Relaxed structures from a DFT study of Ta(NH2)I5 adsorbed on N-terminated ε-TaN(10-11)

They can include metastable forms and reference structures, such as a clean host or a free molecule. Learned potentials proposed many of the starting structures, and made any amorphous part.

A slab (H2I5N49Ta49, net moment 1.1 μB), relaxed in rev-vdW-DF2 with the first 56 atoms held:
105
Lattice="10.7408 0 0 0 10.4199 0 0 0 27.5" pbc="T T F"
N 3.712 1.023 6
N 9.083 3.628 6
N 3.712 6.233 6
N 9.083 8.838 6
Ta 5.541 0 6.553
Ta 0.17 2.605 6.553
Ta 5.541 5.21 6.553
Ta 0.17 7.815 6.553
Ta 2.224 0 6.961
N 7.594 0.559 6.961
Ta 7.594 2.605 6.961
N 2.224 3.164 6.961
Ta 2.224 5.21 6.961
N 7.594 5.769 6.961
Ta 7.594 7.815 6.961
N 2.224 8.374 6.961
Ta 9.648 0 7.369
Ta 4.277 2.605 7.369
Ta 9.648 5.21 7.369
Ta 4.277 7.815 7.369
N 0.735 1.023 7.922
N 6.106 3.628 7.922
N 0.735 6.233 7.922
N 6.106 8.838 7.922
N 5.292 1.023 8.447
N 10.662 3.628 8.447
N 5.292 6.233 8.447
N 10.662 8.838 8.447
Ta 7.12 0 9
Ta 1.75 2.605 9
Ta 7.12 5.21 9
Ta 1.75 7.815 9
Ta 3.803 0 9.408
N 9.174 0.559 9.408
Ta 9.174 2.605 9.408
N 3.803 3.164 9.408
Ta 3.803 5.21 9.408
N 9.174 5.769 9.408
Ta 9.174 7.815 9.408
N 3.803 8.374 9.408
Ta 0.486 0 9.816
Ta 5.857 2.605 9.816
Ta 0.486 5.21 9.816
Ta 5.857 7.815 9.816
N 2.315 1.023 10.369
N 7.685 3.628 10.369
N 2.315 6.233 10.369
N 7.685 8.838 10.369
N 6.872 1.023 10.894
N 1.501 3.628 10.894
N 6.872 6.233 10.894
N 1.501 8.838 10.894
Ta 8.7 0 11.447
Ta 3.33 2.605 11.447
Ta 8.7 5.21 11.447
Ta 3.33 7.815 11.447
Ta 0.023 2.591 11.844
Ta 0.016 7.808 11.849
N 0.018 0.549 11.855
N 5.376 3.154 11.852
Ta 5.386 5.196 11.852
N 0.007 5.765 11.861
N 5.381 8.363 11.855
Ta 5.387 10.408 11.851
Ta 7.432 2.598 12.258
Ta 2.063 5.213 12.278
Ta 7.433 7.814 12.277
Ta 2.069 10.417 12.265
N 3.9 1.031 12.781
N 9.278 3.618 12.794
N 3.898 6.231 12.799
N 9.265 8.842 12.783
N 8.414 1.001 13.305
N 3.048 3.607 13.352
N 8.426 6.195 13.41
N 3.062 8.806 13.366
Ta 4.971 2.598 13.929
Ta 10.356 5.177 13.928
Ta 4.982 7.784 13.902
Ta 10.333 10.414 13.923
Ta 6.848 5.162 14.244
Ta 6.885 0.006 14.264
N 1.615 0.578 14.293
Ta 1.508 2.571 14.266
N 7.001 3.159 14.317
N 1.601 5.822 14.287
Ta 1.493 7.822 14.277
N 6.976 8.415 14.324
Ta 3.702 0.053 14.625
Ta 9.095 2.585 14.584
Ta 9.052 7.903 14.632
Ta 3.722 5.19 14.663
N 10.74 3.515 15.136
N 5.389 6.158 15.133
N 10.735 8.806 15.15
N 5.382 0.959 15.157
I 3.361 8.578 16.733
I 9.493 6.08 16.816
I 2.718 4.575 17.266
Ta 1.198 6.718 18.553
I 0.087 9.145 18.82
H 10.067 5.05 19.543
N 0.215 5.521 19.728
I 3.191 6.99 20.346
H 0.54 5.3 20.672

A slab (H2I5N49Ta49, net moment 1.2 μB), relaxed in rev-vdW-DF2 with the first 56 atoms held:
105
Lattice="10.7408 0 0 0 10.4199 0 0 0 27.5" pbc="T T F"
N 3.712 1.023 6
N 9.083 3.628 6
N 3.712 6.233 6
N 9.083 8.838 6
Ta 5.541 0 6.553
Ta 0.17 2.605 6.553
Ta 5.541 5.21 6.553
Ta 0.17 7.815 6.553
Ta 2.224 0 6.961
N 7.594 0.559 6.961
Ta 7.594 2.605 6.961
N 2.224 3.164 6.961
Ta 2.224 5.21 6.961
N 7.594 5.769 6.961
Ta 7.594 7.815 6.961
N 2.224 8.374 6.961
Ta 9.648 0 7.369
Ta 4.277 2.605 7.369
Ta 9.648 5.21 7.369
Ta 4.277 7.815 7.369
N 0.735 1.023 7.922
N 6.106 3.628 7.922
N 0.735 6.233 7.922
N 6.106 8.838 7.922
N 5.292 1.023 8.447
N 10.662 3.628 8.447
N 5.292 6.233 8.447
N 10.662 8.838 8.447
Ta 7.12 0 9
Ta 1.75 2.605 9
Ta 7.12 5.21 9
Ta 1.75 7.815 9
Ta 3.803 0 9.408
N 9.174 0.559 9.408
Ta 9.174 2.605 9.408
N 3.803 3.164 9.408
Ta 3.803 5.21 9.408
N 9.174 5.769 9.408
Ta 9.174 7.815 9.408
N 3.803 8.374 9.408
Ta 0.486 0 9.816
Ta 5.857 2.605 9.816
Ta 0.486 5.21 9.816
Ta 5.857 7.815 9.816
N 2.315 1.023 10.369
N 7.685 3.628 10.369
N 2.315 6.233 10.369
N 7.685 8.838 10.369
N 6.872 1.023 10.894
N 1.501 3.628 10.894
N 6.872 6.233 10.894
N 1.501 8.838 10.894
Ta 8.7 0 11.447
Ta 3.33 2.605 11.447
Ta 8.7 5.21 11.447
Ta 3.33 7.815 11.447
Ta 5.386 5.203 11.849
Ta 5.393 10.405 11.844
N 0.005 0.549 11.853
Ta 0.016 2.591 11.852
N 5.377 3.16 11.861
N 0.011 5.758 11.855
Ta 0.017 7.803 11.851
N 5.388 8.364 11.855
Ta 7.434 2.609 12.278
Ta 2.062 5.209 12.277
Ta 7.439 7.812 12.265
Ta 2.062 10.412 12.258
N 3.907 1.013 12.794
N 9.268 3.626 12.799
N 3.894 6.237 12.783
N 9.27 8.846 12.781
N 3.044 8.816 13.305
N 8.418 1.001 13.353
N 3.055 3.59 13.41
N 8.433 6.202 13.366
Ta 4.985 2.572 13.928
Ta 10.353 5.179 13.902
Ta 4.963 7.809 13.924
Ta 10.342 10.413 13.929
Ta 1.477 2.557 14.243
N 1.631 0.554 14.317
N 6.971 3.218 14.287
Ta 6.864 5.217 14.277
N 1.606 5.81 14.324
Ta 1.514 7.821 14.264
N 6.985 8.393 14.293
Ta 6.878 10.386 14.266
Ta 3.681 5.298 14.632
Ta 9.073 7.867 14.626
Ta 3.724 10.4 14.584
Ta 9.092 2.585 14.663
N 5.369 0.911 15.136
N 0.019 3.553 15.133
N 5.364 6.2 15.15
N 0.012 8.774 15.157
I 8.723 5.973 16.734
I 4.118 3.472 16.815
I 8.089 1.963 17.265
Ta 6.561 4.095 18.56
I 5.45 6.521 18.835
H 4.691 2.417 19.538
N 5.577 2.89 19.727
I 8.554 4.368 20.351
H 5.899 2.67 20.673

A slab (H2I5N49Ta49), relaxed in rev-vdW-DF2 with the first 56 atoms held:
105
Lattice="10.7408 0 0 0 10.4199 0 0 0 27.5" pbc="T T F"
N 3.712 1.023 6
N 9.083 3.628 6
N 3.712 6.233 6
N 9.083 8.838 6
Ta 5.541 0 6.553
Ta 0.17 2.605 6.553
Ta 5.541 5.21 6.553
Ta 0.17 7.815 6.553
Ta 2.224 0 6.961
N 7.594 0.559 6.961
Ta 7.594 2.605 6.961
N 2.224 3.164 6.961
Ta 2.224 5.21 6.961
N 7.594 5.769 6.961
Ta 7.594 7.815 6.961
N 2.224 8.374 6.961
Ta 9.648 0 7.369
Ta 4.277 2.605 7.369
Ta 9.648 5.21 7.369
Ta 4.277 7.815 7.369
N 0.735 1.023 7.922
N 6.106 3.628 7.922
N 0.735 6.233 7.922
N 6.106 8.838 7.922
N 5.292 1.023 8.447
N 10.662 3.628 8.447
N 5.292 6.233 8.447
N 10.662 8.838 8.447
Ta 7.12 0 9
Ta 1.75 2.605 9
Ta 7.12 5.21 9
Ta 1.75 7.815 9
Ta 3.803 0 9.408
N 9.174 0.559 9.408
Ta 9.174 2.605 9.408
N 3.803 3.164 9.408
Ta 3.803 5.21 9.408
N 9.174 5.769 9.408
Ta 9.174 7.815 9.408
N 3.803 8.374 9.408
Ta 0.486 0 9.816
Ta 5.857 2.605 9.816
Ta 0.486 5.21 9.816
Ta 5.857 7.815 9.816
N 2.315 1.023 10.369
N 7.685 3.628 10.369
N 2.315 6.233 10.369
N 7.685 8.838 10.369
N 6.872 1.023 10.894
N 1.501 3.628 10.894
N 6.872 6.233 10.894
N 1.501 8.838 10.894
Ta 8.7 0 11.447
Ta 3.33 2.605 11.447
Ta 8.7 5.21 11.447
Ta 3.33 7.815 11.447
N 0.009 0.548 11.849
Ta 0.021 2.592 11.847
N 5.391 3.163 11.841
Ta 5.381 5.211 11.84
N 0.011 5.763 11.857
Ta 0.008 7.81 11.854
N 5.384 8.363 11.864
Ta 5.396 10.41 11.853
Ta 2.066 0.004 12.265
Ta 7.462 2.593 12.266
Ta 2.058 5.208 12.269
Ta 7.434 7.808 12.286
N 3.904 1.026 12.778
N 9.286 3.622 12.796
N 3.887 6.244 12.783
N 9.248 8.841 12.789
N 8.426 0.984 13.392
N 3.08 3.601 13.364
N 8.447 6.198 13.382
N 3.04 8.816 13.37
Ta 5.006 2.568 13.889
Ta 10.355 5.154 13.919
Ta 4.915 7.807 13.9
Ta 10.357 10.394 13.909
N 6.995 3.186 14.242
Ta 6.881 5.171 14.227
N 1.622 0.573 14.311
Ta 1.515 2.573 14.276
N 1.6 5.803 14.305
Ta 1.47 7.811 14.25
N 6.919 8.351 14.334
Ta 6.885 10.394 14.312
Ta 3.711 0.051 14.621
Ta 3.677 5.221 14.633
Ta 9.074 2.615 14.723
Ta 8.997 7.851 14.692
N 5.369 0.987 15.148
N 0.016 3.548 15.125
N 0.015 8.801 15.135
N 5.356 6.167 15.213
Ta 6.708 7.105 16.387
I 3.046 3.608 16.842
I 9.462 6.118 16.84
I 3.832 8.594 16.828
I 7.812 9.573 17.145
I 8.306 2.617 17.356
N 6.345 6.114 18.069
H 5.393 5.981 18.424
H 6.983 5.572 18.652

A slab (H2I5N49Ta49, net moment 0.9 μB), relaxed in rev-vdW-DF2 with the first 56 atoms held:
105
Lattice="10.7408 0 0 0 10.4199 0 0 0 27.5" pbc="T T F"
N 3.712 1.023 6
N 9.083 3.628 6
N 3.712 6.233 6
N 9.083 8.838 6
Ta 5.541 0 6.553
Ta 0.17 2.605 6.553
Ta 5.541 5.21 6.553
Ta 0.17 7.815 6.553
Ta 2.224 0 6.961
N 7.594 0.559 6.961
Ta 7.594 2.605 6.961
N 2.224 3.164 6.961
Ta 2.224 5.21 6.961
N 7.594 5.769 6.961
Ta 7.594 7.815 6.961
N 2.224 8.374 6.961
Ta 9.648 0 7.369
Ta 4.277 2.605 7.369
Ta 9.648 5.21 7.369
Ta 4.277 7.815 7.369
N 0.735 1.023 7.922
N 6.106 3.628 7.922
N 0.735 6.233 7.922
N 6.106 8.838 7.922
N 5.292 1.023 8.447
N 10.662 3.628 8.447
N 5.292 6.233 8.447
N 10.662 8.838 8.447
Ta 7.12 0 9
Ta 1.75 2.605 9
Ta 7.12 5.21 9
Ta 1.75 7.815 9
Ta 3.803 0 9.408
N 9.174 0.559 9.408
Ta 9.174 2.605 9.408
N 3.803 3.164 9.408
Ta 3.803 5.21 9.408
N 9.174 5.769 9.408
Ta 9.174 7.815 9.408
N 3.803 8.374 9.408
Ta 0.486 0 9.816
Ta 5.857 2.605 9.816
Ta 0.486 5.21 9.816
Ta 5.857 7.815 9.816
N 2.315 1.023 10.369
N 7.685 3.628 10.369
N 2.315 6.233 10.369
N 7.685 8.838 10.369
N 6.872 1.023 10.894
N 1.501 3.628 10.894
N 6.872 6.233 10.894
N 1.501 8.838 10.894
Ta 8.7 0 11.447
Ta 3.33 2.605 11.447
Ta 8.7 5.21 11.447
Ta 3.33 7.815 11.447
Ta 0.015 2.597 11.847
N 5.383 3.162 11.85
N 0.015 5.765 11.849
Ta 0.011 7.81 11.845
Ta 5.394 10.403 11.848
N 0.007 0.555 11.853
Ta 5.381 5.211 11.856
N 5.387 8.362 11.861
Ta 2.066 -0.001 12.264
Ta 7.44 2.605 12.27
Ta 2.069 5.211 12.275
Ta 7.436 7.807 12.269
N 3.907 1.016 12.79
N 9.27 3.63 12.784
N 3.891 6.247 12.799
N 9.264 8.848 12.783
N 3.04 8.817 13.317
N 8.413 0.993 13.354
N 3.068 3.58 13.375
N 8.434 6.196 13.375
Ta 10.348 0.007 13.929
Ta 5.005 2.606 13.906
Ta 10.36 5.191 13.897
Ta 4.966 7.825 13.933
N 1.641 0.574 14.323
Ta 1.482 2.577 14.297
N 6.997 3.218 14.284
Ta 6.836 5.211 14.268
N 1.61 5.824 14.289
Ta 1.494 7.822 14.255
N 6.978 8.401 14.3
Ta 6.855 10.4 14.266
Ta 3.737 0 14.586
Ta 9.098 2.598 14.645
Ta 3.714 5.216 14.644
Ta 9.077 7.861 14.617
N 5.358 0.978 15.149
N 10.716 3.598 15.133
N 5.34 6.19 15.182
N 0.006 8.787 15.155
I 2.903 3.533 16.812
I 8.711 6.042 16.825
I 8.316 1.983 17.341
H 5.74 5.89 17.432
N 5.824 5.192 18.181
H 4.898 4.97 18.556
Ta 7.405 4.233 18.773
I 6.001 2.621 20.368
I 8.955 5.389 20.603

A slab (H2I5N49Ta49), relaxed in rev-vdW-DF2 with the first 56 atoms held:
105
Lattice="10.7408 0 0 0 10.4199 0 0 0 27.5" pbc="T T F"
N 3.712 1.023 6
N 9.083 3.628 6
N 3.712 6.233 6
N 9.083 8.838 6
Ta 5.541 0 6.553
Ta 0.17 2.605 6.553
Ta 5.541 5.21 6.553
Ta 0.17 7.815 6.553
Ta 2.224 0 6.961
N 7.594 0.559 6.961
Ta 7.594 2.605 6.961
N 2.224 3.164 6.961
Ta 2.224 5.21 6.961
N 7.594 5.769 6.961
Ta 7.594 7.815 6.961
N 2.224 8.374 6.961
Ta 9.648 0 7.369
Ta 4.277 2.605 7.369
Ta 9.648 5.21 7.369
Ta 4.277 7.815 7.369
N 0.735 1.023 7.922
N 6.106 3.628 7.922
N 0.735 6.233 7.922
N 6.106 8.838 7.922
N 5.292 1.023 8.447
N 10.662 3.628 8.447
N 5.292 6.233 8.447
N 10.662 8.838 8.447
Ta 7.12 0 9
Ta 1.75 2.605 9
Ta 7.12 5.21 9
Ta 1.75 7.815 9
Ta 3.803 0 9.408
N 9.174 0.559 9.408
Ta 9.174 2.605 9.408
N 3.803 3.164 9.408
Ta 3.803 5.21 9.408
N 9.174 5.769 9.408
Ta 9.174 7.815 9.408
N 3.803 8.374 9.408
Ta 0.486 0 9.816
Ta 5.857 2.605 9.816
Ta 0.486 5.21 9.816
Ta 5.857 7.815 9.816
N 2.315 1.023 10.369
N 7.685 3.628 10.369
N 2.315 6.233 10.369
N 7.685 8.838 10.369
N 6.872 1.023 10.894
N 1.501 3.628 10.894
N 6.872 6.233 10.894
N 1.501 8.838 10.894
Ta 8.7 0 11.447
Ta 3.33 2.605 11.447
Ta 8.7 5.21 11.447
Ta 3.33 7.815 11.447
Ta 0.023 2.595 11.846
N 5.387 3.171 11.836
N 0.014 5.761 11.846
Ta 0.017 7.806 11.837
N 0.009 0.551 11.853
Ta 5.388 5.208 11.863
N 5.388 8.37 11.872
Ta 5.386 10.415 11.871
Ta 2.065 0.002 12.265
Ta 7.434 2.596 12.254
Ta 2.069 5.214 12.274
Ta 7.44 7.811 12.269
N 3.895 1.033 12.818
N 9.271 3.627 12.764
N 3.893 6.23 12.819
N 9.272 8.839 12.774
N 3.054 8.819 13.347
N 8.419 0.977 13.366
N 3.042 3.596 13.357
N 8.432 6.196 13.358
Ta 4.958 2.611 13.89
Ta 10.352 5.173 13.897
Ta 4.981 7.8 13.95
Ta 10.328 10.372 13.907
Ta 1.509 7.794 14.24
N 1.577 0.583 14.259
Ta 1.519 2.579 14.318
N 6.983 3.182 14.263
Ta 6.884 5.183 14.302
N 1.605 5.804 14.277
N 6.982 8.408 14.294
Ta 6.877 10.399 14.307
Ta 9.041 2.657 14.61
Ta 9.083 7.813 14.633
Ta 3.657 0.017 14.657
Ta 3.709 5.18 14.662
N 10.7 3.568 15.137
N 0.025 8.741 15.13
N 5.35 6.158 15.174
N 5.398 1.019 15.311
I 8.873 0.695 16.629
Ta 4.652 2.17 16.783
H 5.812 4.628 16.924
I 8.432 6.247 16.863
I 2.506 4.034 17.012
I 2.759 0.007 17.335
N 5.857 3.671 17.288
H 6.426 3.647 18.135
I 5.95 0.939 18.925
